Relaxed structures from a DFT study of C on Si's site next to a vacancy of Si in Si (Fd-3m)

They can include metastable forms and reference structures, such as a clean host or a free molecule. Learned potentials proposed many of the starting structures, and made any amorphous part.

A periodic cell (CSi254, net moment 2 μB), relaxed in HSE06:
255
Lattice="-10.8781 10.8781 10.8781 10.8781 -10.8781 10.8781 10.8781 10.8781 -10.8781" pbc="T T T"
Si 9.523 9.514 -9.513
Si 10.872 8.147 -8.149
Si 8.166 10.872 -8.147
Si 14.95 6.799 -6.794
Si 6.826 9.513 -6.768
Si 12.236 9.515 -6.789
Si 10.88 5.444 -5.418
Si 16.312 5.438 -5.439
Si 8.202 8.161 -5.39
Si 5.46 10.876 -5.418
Si 14.959 4.087 -4.063
Si 6.81 6.795 -4.073
Si 4.085 9.519 -4.072
Si 6.829 12.235 -4.052
Si 12.252 6.808 -4.046
Si 9.592 9.513 -4.002
Si 10.872 2.724 -2.72
Si 8.177 5.446 -2.711
Si 13.61 5.456 -2.685
Si 5.448 8.158 -2.715
Si 2.72 10.875 -2.712
Si 8.211 10.881 -2.671
Si 5.443 13.61 -2.73
Si 10.997 8.18 -2.594
Si 17.7 4.028 -1.383
Si 1.362 4.082 -1.353
Si 6.804 4.075 -1.372
Si 12.242 4.083 -1.351
Si 4.082 6.797 -1.359
Si 1.357 9.52 -1.351
Si 6.811 9.52 -1.354
Si 4.081 12.248 -1.365
Si 9.549 6.808 -1.343
Si 5.442 0.006 -0.004
Si 2.723 2.718 0.001
Si 8.169 2.732 -0.005
Si 13.594 2.708 0.001
Si 19.047 2.696 0.004
Si -0.001 5.438 0.004
Si 5.444 5.434 -0.004
Si 16.348 5.366 -0.031
Si 10.92 5.471 0.018
Si 2.718 8.156 0.004
Si 8.172 8.162 0.006
Si 5.442 10.884 -0.004
Si 2.715 13.611 -0.012
Si 4.081 -1.354 1.36
Si 12.227 1.349 1.351
Si 17.679 1.348 1.367
Si 1.357 1.364 1.363
Si 6.804 1.37 1.358
Si 4.081 4.081 1.362
Si 9.541 4.098 1.36
Si 14.956 4.064 1.361
Si 1.355 6.799 1.367
Si 6.807 6.799 1.355
Si 12.311 6.828 1.395
Si 4.079 9.524 1.358
Si 9.535 9.517 1.367
Si 1.354 12.247 1.356
Si 6.805 12.239 1.359
Si 4.077 14.959 1.357
Si 1.361 17.679 1.361
Si 5.435 -2.722 2.721
Si 10.876 -2.715 2.714
Si 16.33 -2.716 2.732
Si 2.719 0.003 2.726
Si 8.15 -0.003 2.718
Si 13.6 -0.003 2.716
Si -0.009 2.725 2.725
Si 5.451 2.733 2.724
Si 10.868 2.705 2.718
Si 16.316 2.708 2.723
Si 2.717 5.435 2.725
Si 13.575 5.391 2.742
Si 8.198 5.476 2.72
Si -0.015 8.162 2.717
Si 5.441 8.158 2.713
Si 10.976 8.257 2.723
Si 2.713 10.882 2.72
Si 8.168 10.882 2.719
Si -0.018 13.594 2.722
Si 5.437 13.596 2.716
Si 2.713 16.314 2.722
Si 14.922 6.828 4.006
Si 9.513 -4.07 4.077
Si 14.961 -4.076 4.082
Si 6.79 -1.358 4.082
Si 12.241 -1.361 4.076
Si 14.965 1.349 4.09
Si -1.356 1.358 4.093
Si 4.082 1.369 4.085
Si 9.508 1.354 4.081
Si 12.223 4.045 4.094
Si 1.351 4.078 4.089
Si 6.821 4.104 4.076
Si 17.668 4.083 4.075
Si -1.394 6.808 4.065
Si 4.078 6.801 4.078
Si 9.584 6.857 4.068
Si 1.35 9.515 4.081
Si 6.804 9.517 4.07
Si -1.394 12.221 4.065
Si 4.076 12.242 4.082
Si 1.349 14.957 4.088
Si 6.792 14.96 4.077
Si -1.372 17.659 4.092
Si -2.845 8.18 5.319
Si 10.868 -5.418 5.449
Si 8.155 -2.715 5.439
Si 13.602 -2.715 5.441
Si 5.436 0.004 5.447
Si 10.882 0.001 5.435
Si -2.719 2.724 5.445
Si 8.158 2.728 5.441
Si 13.598 2.705 5.449
Si -0.021 5.444 5.437
Si 5.442 5.445 5.439
Si 10.885 5.45 5.432
Si 2.709 8.147 5.445
Si 8.173 8.165 5.429
Si -0.023 10.878 5.427
Si 5.436 10.869 5.429
Si -2.743 13.589 5.426
Si 2.714 13.603 5.448
Si 8.144 13.605 5.445
Si -5.436 16.314 5.438
Si 2.722 -2.716 5.453
Si 0.012 0 5.462
Si 2.717 2.716 5.457
Si 12.249 6.857 6.733
Si -1.437 9.513 6.725
Si -4.151 12.216 6.714
Si 9.519 -6.799 6.798
Si 6.803 -4.087 6.794
Si 12.24 -4.07 6.804
Si 4.087 -1.361 6.817
Si 9.524 -1.358 6.793
Si 1.374 1.343 6.833
Si 6.794 1.369 6.805
Si 12.236 1.354 6.809
Si -1.355 4.073 6.81
Si 4.079 4.085 6.804
Si 9.521 4.091 6.796
Si 14.956 4.098 6.775
Si -4.097 6.808 6.768
Si 1.346 6.781 6.811
Si 6.807 6.806 6.79
Si 4.073 9.514 6.794
Si 9.534 9.523 6.783
Si 1.345 12.236 6.795
Si 6.794 12.224 6.79
Si -1.371 14.951 6.794
Si 8.168 0.009 8.149
Si -2.728 5.446 8.14
Si 13.596 5.476 8.119
Si -5.445 8.162 8.145
Si -0.049 8.161 8.114
Si 10.888 8.165 8.144
Si -2.769 10.881 8.106
Si 8.168 10.877 8.149
Si -5.442 13.59 8.137
Si 5.435 13.574 8.148
Si 10.872 -8.151 8.172
Si 8.16 -5.448 8.157
Si 13.596 -5.442 8.155
Si 5.453 -2.732 8.159
Si 10.878 -2.715 8.162
Si 2.746 -0.012 8.209
Si 0.012 2.711 8.181
Si 5.437 2.731 8.172
Si 10.876 2.728 8.158
Si 2.71 5.412 8.19
Si 8.161 5.448 8.156
Si 5.439 8.158 8.152
Si 2.708 10.872 8.151
Si 9.523 -4.087 9.514
Si 6.817 -1.369 9.5
Si 4.091 1.362 9.55
Si 9.511 1.369 9.523
Si -4.067 4.075 9.513
Si 6.799 4.095 9.518
Si 12.24 4.104 9.496
Si -6.795 6.799 9.51
Si -1.366 6.795 9.507
Si 4.075 6.801 9.515
Si 9.527 6.806 9.51
Si -9.509 9.517 9.513
Si -4.086 9.52 9.506
Si 1.329 9.513 9.491
Si 6.805 9.515 9.512
Si -6.798 12.239 9.512
Si -1.387 12.235 9.488
Si 4.072 12.226 9.516
Si 9.527 12.224 9.522
Si 4.133 -4.084 9.566
Si -1.275 1.337 9.59
Si 1.372 4.024 9.58
Si 1.569 -1.379 9.731
Si 5.479 -0.006 10.838
Si 8.158 -2.732 10.864
Si 10.869 0.004 10.881
Si -2.698 2.711 10.881
Si 8.145 2.731 10.88
Si -5.435 5.434 10.873
Si 0.001 5.436 10.875
Si 5.437 5.449 10.88
Si 10.878 5.445 10.875
Si -8.152 8.158 10.876
Si -2.724 8.158 10.869
Si 2.706 8.162 10.865
Si 8.165 8.158 10.877
Si -10.869 10.869 10.881
Si -0.021 10.876 10.857
Si 5.442 10.872 10.875
Si 0.12 -0.009 11.005
Si 2.724 2.645 10.986
Si 3.065 -2.724 11.179
Si 9.501 -6.791 12.236
Si 6.751 -4.084 12.184
Si 9.5 -1.361 12.23
Si 6.767 1.362 12.226
Si -1.349 4.076 12.239
Si 4.078 4.09 12.239
Si 9.513 4.085 12.238
Si -4.08 6.797 12.235
Si 1.357 6.802 12.234
Si 6.802 6.801 12.242
Si -1.368 9.519 12.232
Si 4.082 9.514 12.235
Si 1.495 1.242 12.513
Si 5.138 -2.724 13.252
Si 8.123 -5.422 13.585
Si 8.108 -0.012 13.57
Si 5.331 2.645 13.593
Si 0.007 2.727 13.626
Si -2.716 5.436 13.599
Si 2.717 5.448 13.6
Si 8.127 5.412 13.607
C 2.395 0.329 13.921
Si 6.586 -1.379 14.748
Si 1.492 -1.088 14.824
Si 3.804 1.242 14.822
Si 6.737 4.024 14.945
Si -1.371 1.378 14.967
Si 1.346 4.107 14.971
Si 2.715 -2.621 16.219
Si 5.312 -0.009 16.197
Si 5.42 -5.407 16.275
Si 0.008 0.031 16.309
Si 2.691 2.727 16.31
Si 4.072 -1.361 17.66
Si 1.35 1.378 17.687
Si 4.078 4.076 17.666
Si 2.719 0.004 19.027

A periodic cell (CSi254), relaxed in HSE06:
255
Lattice="-10.8781 10.8781 10.8781 10.8781 -10.8781 10.8781 10.8781 10.8781 -10.8781" pbc="T T T"
Si 9.524 9.515 -9.513
Si 10.872 8.147 -8.149
Si 8.167 10.873 -8.147
Si 14.95 6.799 -6.794
Si 6.827 9.513 -6.768
Si 12.237 9.515 -6.789
Si 10.88 5.444 -5.418
Si 16.312 5.438 -5.439
Si 8.203 8.161 -5.39
Si 5.46 10.876 -5.418
Si 14.958 4.086 -4.063
Si 6.81 6.796 -4.073
Si 4.085 9.519 -4.071
Si 6.83 12.235 -4.052
Si 12.252 6.807 -4.045
Si 9.593 9.513 -4.001
Si 10.872 2.724 -2.72
Si 8.177 5.446 -2.711
Si 13.61 5.455 -2.685
Si 5.448 8.158 -2.715
Si 2.72 10.876 -2.711
Si 8.211 10.881 -2.671
Si 5.443 13.61 -2.73
Si 10.999 8.18 -2.593
Si 17.7 4.027 -1.383
Si 1.362 4.082 -1.353
Si 6.804 4.075 -1.373
Si 12.241 4.082 -1.351
Si 4.082 6.798 -1.359
Si 1.356 9.52 -1.351
Si 6.812 9.52 -1.353
Si 4.081 12.248 -1.365
Si 9.55 6.807 -1.342
Si 5.442 0.006 -0.004
Si 2.723 2.718 0.001
Si 8.169 2.732 -0.005
Si 13.594 2.708 0.001
Si 19.047 2.695 0.004
Si -0.001 5.438 0.005
Si 5.445 5.434 -0.004
Si 16.349 5.365 -0.032
Si 10.921 5.47 0.018
Si 2.718 8.156 0.004
Si 8.173 8.162 0.006
Si 5.443 10.884 -0.004
Si 2.715 13.612 -0.012
Si 4.081 -1.354 1.36
Si 12.227 1.349 1.351
Si 17.679 1.347 1.367
Si 1.357 1.364 1.363
Si 6.804 1.37 1.358
Si 4.082 4.081 1.362
Si 9.541 4.097 1.36
Si 14.956 4.063 1.36
Si 1.355 6.799 1.367
Si 6.808 6.799 1.355
Si 12.311 6.827 1.394
Si 4.079 9.524 1.358
Si 9.536 9.518 1.367
Si 1.354 12.248 1.356
Si 6.805 12.239 1.359
Si 4.077 14.959 1.357
Si 1.361 17.68 1.361
Si 5.435 -2.722 2.721
Si 10.875 -2.714 2.715
Si 16.331 -2.715 2.733
Si 2.719 0.003 2.726
Si 8.15 -0.003 2.719
Si 13.6 -0.003 2.717
Si -0.009 2.725 2.725
Si 5.451 2.733 2.724
Si 10.868 2.705 2.719
Si 16.316 2.708 2.723
Si 2.717 5.436 2.726
Si 13.575 5.39 2.742
Si 8.199 5.476 2.72
Si -0.015 8.161 2.717
Si 5.441 8.158 2.713
Si 10.977 8.257 2.722
Si 2.713 10.882 2.72
Si 8.169 10.883 2.719
Si -0.018 13.594 2.721
Si 5.437 13.597 2.716
Si 2.713 16.314 2.722
Si 14.923 6.827 4.005
Si 9.512 -4.069 4.077
Si 14.961 -4.075 4.082
Si 6.789 -1.358 4.082
Si 12.24 -1.36 4.077
Si 14.965 1.349 4.09
Si -1.356 1.357 4.094
Si 4.082 1.369 4.085
Si 9.508 1.354 4.081
Si 12.222 4.045 4.094
Si 1.351 4.078 4.09
Si 6.821 4.105 4.077
Si 17.668 4.082 4.076
Si -1.394 6.807 4.065
Si 4.078 6.802 4.078
Si 9.585 6.858 4.067
Si 1.349 9.515 4.08
Si 6.804 9.518 4.07
Si -1.395 12.221 4.065
Si 4.076 12.242 4.081
Si 1.349 14.956 4.087
Si 6.792 14.96 4.077
Si -1.372 17.66 4.093
Si -2.847 8.18 5.317
Si 10.868 -5.416 5.449
Si 8.154 -2.714 5.439
Si 13.602 -2.714 5.442
Si 5.436 0.004 5.448
Si 10.881 0.001 5.436
Si -2.719 2.724 5.445
Si 8.158 2.728 5.442
Si 13.598 2.705 5.449
Si -0.021 5.444 5.437
Si 5.442 5.446 5.438
Si 10.885 5.45 5.431
Si 2.709 8.147 5.445
Si 8.174 8.166 5.428
Si -0.023 10.877 5.427
Si 5.436 10.869 5.429
Si -2.743 13.59 5.426
Si 2.714 13.603 5.448
Si 8.145 13.605 5.444
Si -5.436 16.315 5.438
Si 2.722 -2.717 5.454
Si 0.012 -0.001 5.462
Si 2.717 2.716 5.457
Si 12.25 6.858 6.732
Si -1.438 9.513 6.724
Si -4.151 12.215 6.713
Si 9.519 -6.798 6.798
Si 6.803 -4.087 6.795
Si 12.24 -4.069 6.805
Si 4.087 -1.361 6.817
Si 9.522 -1.358 6.795
Si 1.374 1.343 6.834
Si 6.793 1.369 6.807
Si 12.235 1.354 6.809
Si -1.355 4.073 6.81
Si 4.078 4.086 6.803
Si 9.521 4.091 6.796
Si 14.957 4.097 6.775
Si -4.097 6.807 6.767
Si 1.346 6.782 6.81
Si 6.807 6.807 6.79
Si 4.074 9.515 6.793
Si 9.535 9.523 6.782
Si 1.345 12.236 6.794
Si 6.795 12.224 6.79
Si -1.371 14.951 6.794
Si -2.728 5.446 8.14
Si 13.596 5.476 8.118
Si -5.445 8.162 8.144
Si -0.05 8.161 8.114
Si 10.889 8.166 8.143
Si -2.769 10.881 8.106
Si 8.169 10.877 8.148
Si -5.442 13.59 8.136
Si 5.435 13.574 8.148
Si 10.873 -8.151 8.172
Si 8.16 -5.448 8.157
Si 13.596 -5.441 8.156
Si 5.452 -2.733 8.16
Si 10.878 -2.714 8.162
Si 2.746 -0.013 8.21
Si 8.165 0.009 8.151
Si 0.012 2.712 8.181
Si 5.437 2.733 8.172
Si 10.875 2.728 8.159
Si 2.709 5.413 8.19
Si 8.161 5.449 8.155
Si 5.44 8.159 8.152
Si 2.708 10.873 8.15
Si 9.522 -4.087 9.514
Si 6.814 -1.372 9.503
Si 4.089 1.364 9.548
Si 9.51 1.369 9.524
Si -4.067 4.075 9.513
Si 6.799 4.096 9.518
Si 12.24 4.105 9.495
Si -6.795 6.799 9.509
Si -1.367 6.796 9.506
Si 4.075 6.802 9.515
Si 9.527 6.807 9.509
Si -9.509 9.518 9.513
Si -4.086 9.52 9.505
Si 1.328 9.513 9.49
Si 6.805 9.515 9.511
Si -6.798 12.239 9.512
Si -1.388 12.235 9.487
Si 4.072 12.225 9.516
Si 9.527 12.224 9.522
Si 4.132 -4.086 9.566
Si -1.275 1.337 9.59
Si 1.372 4.026 9.579
Si 1.572 -1.381 9.734
Si 5.482 0.004 10.835
Si 8.157 -2.733 10.865
Si 10.869 0.004 10.881
Si -2.698 2.712 10.881
Si 8.145 2.733 10.88
Si -5.435 5.434 10.872
Si 0 5.437 10.875
Si 10.879 5.446 10.875
Si 5.437 5.451 10.88
Si -8.152 8.158 10.876
Si -2.724 8.158 10.869
Si 2.706 8.163 10.864
Si 8.165 8.159 10.877
Si -10.868 10.869 10.881
Si -0.021 10.876 10.857
Si 5.443 10.872 10.874
Si 0.122 -0.008 11.005
Si 2.723 2.647 10.985
Si 3.07 -2.726 11.183
Si 9.502 -6.792 12.237
Si 6.751 -4.086 12.185
Si 9.5 -1.361 12.23
Si 6.769 1.365 12.228
Si -1.349 4.077 12.239
Si 4.078 4.092 12.239
Si 9.514 4.087 12.238
Si -4.08 6.798 12.235
Si 1.356 6.803 12.234
Si 6.802 6.802 12.242
Si -1.368 9.519 12.232
Si 4.082 9.514 12.235
Si 1.495 1.245 12.514
Si 5.133 -2.726 13.246
Si 8.124 -5.424 13.585
Si 8.107 -0.012 13.571
Si 5.332 2.647 13.594
Si 0.007 2.73 13.626
Si -2.717 5.437 13.599
Si 2.717 5.449 13.6
Si 8.127 5.413 13.607
C 2.397 0.333 13.92
Si 6.582 -1.381 14.745
Si 1.496 -1.088 14.821
Si 3.803 1.245 14.822
Si 6.738 4.026 14.945
Si -1.37 1.378 14.967
Si 1.345 4.109 14.972
Si 2.717 -2.621 16.218
Si 5.312 -0.009 16.195
Si 5.42 -5.408 16.274
Si 0.01 0.031 16.307
Si 2.691 2.73 16.31
Si 4.072 -1.361 17.659
Si 1.35 1.378 17.687
Si 4.078 4.077 17.666
Si 2.72 0.004 19.026

A periodic cell (CSi254, charge -1, net moment 1 μB), relaxed in HSE06:
255
Lattice="-10.8781 10.8781 10.8781 10.8781 -10.8781 10.8781 10.8781 10.8781 -10.8781" pbc="T T T"
Si 9.523 9.514 -9.515
Si 8.166 10.871 -8.147
Si 14.949 6.798 -6.794
Si 6.826 9.511 -6.767
Si 12.236 9.514 -6.788
Si 10.879 5.444 -5.417
Si 8.204 8.161 -5.386
Si 5.46 10.876 -5.417
Si 14.957 4.087 -4.062
Si 6.808 6.793 -4.074
Si 4.085 9.516 -4.072
Si 6.83 12.234 -4.05
Si 12.25 6.807 -4.044
Si 9.595 9.512 -3.996
Si 10.871 2.723 -2.721
Si 2.719 5.441 -2.718
Si 8.177 5.447 -2.71
Si 13.61 5.456 -2.683
Si 5.449 8.158 -2.713
Si 2.72 10.875 -2.712
Si 8.214 10.884 -2.666
Si 5.442 13.612 -2.731
Si 11.006 8.181 -2.586
Si 17.701 4.023 -1.385
Si 1.359 4.08 -1.356
Si 6.802 4.073 -1.375
Si 12.24 4.082 -1.352
Si 4.081 6.801 -1.355
Si 1.355 9.52 -1.351
Si 6.814 9.519 -1.351
Si 4.081 12.248 -1.365
Si 9.55 6.808 -1.341
Si 5.44 0.007 -0.007
Si 2.723 2.717 -0.002
Si 8.169 2.734 -0.005
Si 13.594 2.707 0
Si 19.049 2.693 0.003
Si -0.001 5.436 0.003
Si 5.445 5.435 -0.004
Si 16.351 5.361 -0.035
Si 10.925 5.473 0.02
Si 2.718 8.159 0.008
Si 8.178 8.166 0.011
Si 5.445 10.885 -0.002
Si 2.714 13.611 -0.013
Si 4.077 -1.352 1.358
Si 12.226 1.348 1.351
Si 17.679 1.346 1.367
Si 1.355 1.364 1.361
Si 6.803 1.37 1.356
Si 4.081 4.08 1.36
Si 9.542 4.1 1.36
Si 14.956 4.063 1.36
Si 1.354 6.798 1.367
Si 6.81 6.8 1.355
Si 12.312 6.833 1.396
Si 4.08 9.526 1.36
Si 9.55 9.517 1.368
Si 1.352 12.247 1.357
Si 6.811 12.237 1.36
Si 4.078 14.958 1.357
Si 1.36 17.679 1.359
Si 5.43 -2.719 2.72
Si 16.328 -2.719 2.734
Si 2.716 0.005 2.725
Si 8.149 -0.003 2.718
Si 13.598 -0.004 2.718
Si -0.01 2.724 2.724
Si 5.451 2.733 2.724
Si 10.868 2.706 2.718
Si 16.316 2.707 2.722
Si 2.716 5.435 2.725
Si 13.575 5.392 2.741
Si 8.201 5.48 2.724
Si -0.017 8.16 2.716
Si 5.443 8.159 2.714
Si 10.996 8.268 2.736
Si 2.712 10.883 2.722
Si 8.181 10.884 2.721
Si -0.022 13.592 2.722
Si 5.44 13.595 2.715
Si 2.712 16.313 2.721
Si -0.007 19.024 2.73
Si 14.92 6.833 4.004
Si 9.512 -4.072 4.079
Si 14.958 -4.082 4.08
Si 6.788 -1.359 4.082
Si 12.239 -1.363 4.077
Si 14.965 1.348 4.09
Si -1.356 1.356 4.095
Si 4.081 1.369 4.086
Si 9.507 1.354 4.08
Si 12.222 4.047 4.094
Si 1.351 4.077 4.09
Si 6.821 4.106 4.076
Si 17.668 4.082 4.076
Si -1.397 6.807 4.066
Si 4.078 6.801 4.077
Si 9.59 6.866 4.064
Si 1.348 9.514 4.08
Si 6.81 9.519 4.067
Si -1.401 12.219 4.064
Si 4.077 12.242 4.082
Si 1.347 14.955 4.087
Si 6.794 14.958 4.078
Si -1.374 17.658 4.093
Si -2.855 8.181 5.31
Si 10.872 -5.424 5.444
Si 8.155 -2.716 5.438
Si 13.602 -2.719 5.441
Si 5.435 0.003 5.449
Si 10.881 0 5.435
Si -2.719 2.723 5.445
Si 8.158 2.727 5.441
Si 13.597 2.706 5.448
Si -0.023 5.444 5.437
Si 5.441 5.445 5.44
Si 10.884 5.454 5.432
Si 2.708 8.146 5.445
Si 8.176 8.168 5.431
Si -0.027 10.877 5.425
Si 5.439 10.867 5.427
Si -2.749 13.589 5.426
Si 2.714 13.603 5.448
Si 8.152 13.599 5.438
Si -5.44 16.311 5.441
Si 5.434 16.314 5.439
Si 2.722 -2.718 5.455
Si 0.012 -0.001 5.465
Si 2.716 2.714 5.46
Si 12.252 6.866 6.726
Si -1.445 9.512 6.721
Si -4.162 12.211 6.706
Si 6.802 -4.088 6.795
Si 12.237 -4.072 6.804
Si 4.086 -1.362 6.819
Si 9.521 -1.357 6.794
Si 1.374 1.341 6.839
Si 6.793 1.37 6.807
Si 12.235 1.354 6.808
Si -1.355 4.071 6.812
Si 4.077 4.085 6.806
Si 9.522 4.093 6.794
Si 14.956 4.1 6.774
Si -4.099 6.808 6.766
Si 1.345 6.78 6.812
Si 6.808 6.807 6.788
Si 4.074 9.514 6.793
Si 9.53 9.534 6.786
Si 1.343 12.234 6.793
Si 6.797 12.225 6.788
Si -1.375 14.949 6.793
Si -2.73 5.447 8.138
Si 13.592 5.481 8.115
Si -5.451 8.166 8.138
Si -0.054 8.161 8.112
Si 10.884 8.168 8.139
Si -2.775 10.884 8.102
Si 2.706 10.871 8.149
Si -5.446 13.592 8.132
Si 5.435 13.571 8.145
Si 10.878 -8.157 8.164
Si 8.161 -5.451 8.155
Si 5.452 -2.736 8.161
Si 10.877 -2.716 8.161
Si 2.748 -0.014 8.215
Si 8.165 0.008 8.15
Si 0.012 2.711 8.187
Si 5.435 2.729 8.174
Si 10.874 2.727 8.158
Si 2.705 5.409 8.194
Si 8.16 5.448 8.156
Si 5.438 8.156 8.153
Si 8.162 10.874 8.154
Si 9.521 -4.088 9.514
Si 6.814 -1.371 9.502
Si 9.509 1.37 9.523
Si -4.066 4.073 9.514
Si 6.797 4.096 9.519
Si 12.24 4.106 9.494
Si -6.795 6.8 9.506
Si -1.367 6.793 9.507
Si 4.074 6.798 9.516
Si 9.528 6.807 9.508
Si -9.508 9.519 9.506
Si -4.089 9.519 9.502
Si 1.327 9.511 9.49
Si 6.8 9.515 9.516
Si -6.801 12.237 9.505
Si -1.39 12.234 9.486
Si 4.071 12.224 9.515
Si 9.528 12.225 9.519
Si 4.131 -4.085 9.571
Si -1.269 1.333 9.599
Si 4.089 1.365 9.554
Si 1.374 4.018 9.589
Si 1.577 -1.381 9.746
Si 5.478 -0.005 10.838
Si 8.155 -2.736 10.864
Si 10.867 0.003 10.881
Si -2.694 2.714 10.883
Si 8.142 2.729 10.88
Si -5.436 5.435 10.871
Si -0.003 5.433 10.878
Si 5.431 5.444 10.885
Si 10.876 5.445 10.875
Si -8.154 8.159 10.873
Si -2.727 8.158 10.867
Si 2.703 8.159 10.865
Si 8.163 8.156 10.878
Si -10.868 10.867 10.877
Si -0.023 10.876 10.856
Si 5.438 10.87 10.878
Si 0.14 0.003 11.018
Si 2.709 2.625 10.997
Si 3.088 -2.722 11.198
Si 9.499 -6.791 12.237
Si 6.745 -4.085 12.185
Si 9.497 -1.362 12.23
Si 6.762 1.365 12.227
Si -1.353 4.079 12.249
Si 4.076 4.075 12.24
Si 9.51 4.085 12.239
Si -4.085 6.801 12.235
Si 1.357 6.796 12.236
Si 6.8 6.798 12.242
Si -1.369 9.516 12.231
Si 4.078 9.512 12.238
Si 1.521 1.216 12.557
Si 5.117 -2.722 13.227
Si 8.121 -5.422 13.584
Si 8.101 -0.014 13.568
Si 5.318 2.625 13.606
Si 0.019 2.718 13.6
Si -2.723 5.441 13.597
Si 2.714 5.436 13.602
Si 8.122 5.409 13.611
Si -0.003 8.159 13.592
C 2.443 0.282 13.873
Si 6.57 -1.381 14.738
Si 1.521 -1.046 14.795
Si 3.759 1.216 14.795
Si 6.727 4.019 14.942
Si -1.352 1.379 14.967
Si 1.343 4.092 14.973
Si 2.702 -2.61 16.198
Si 5.298 0.002 16.176
Si 5.418 -5.405 16.269
Si 0.02 0.004 16.296
Si 2.716 2.717 16.296
Si 4.07 -1.362 17.644
Si 1.349 1.379 17.668
Si -1.359 4.078 17.674
Si 4.066 4.079 17.669
Si 2.717 0.006 19.013
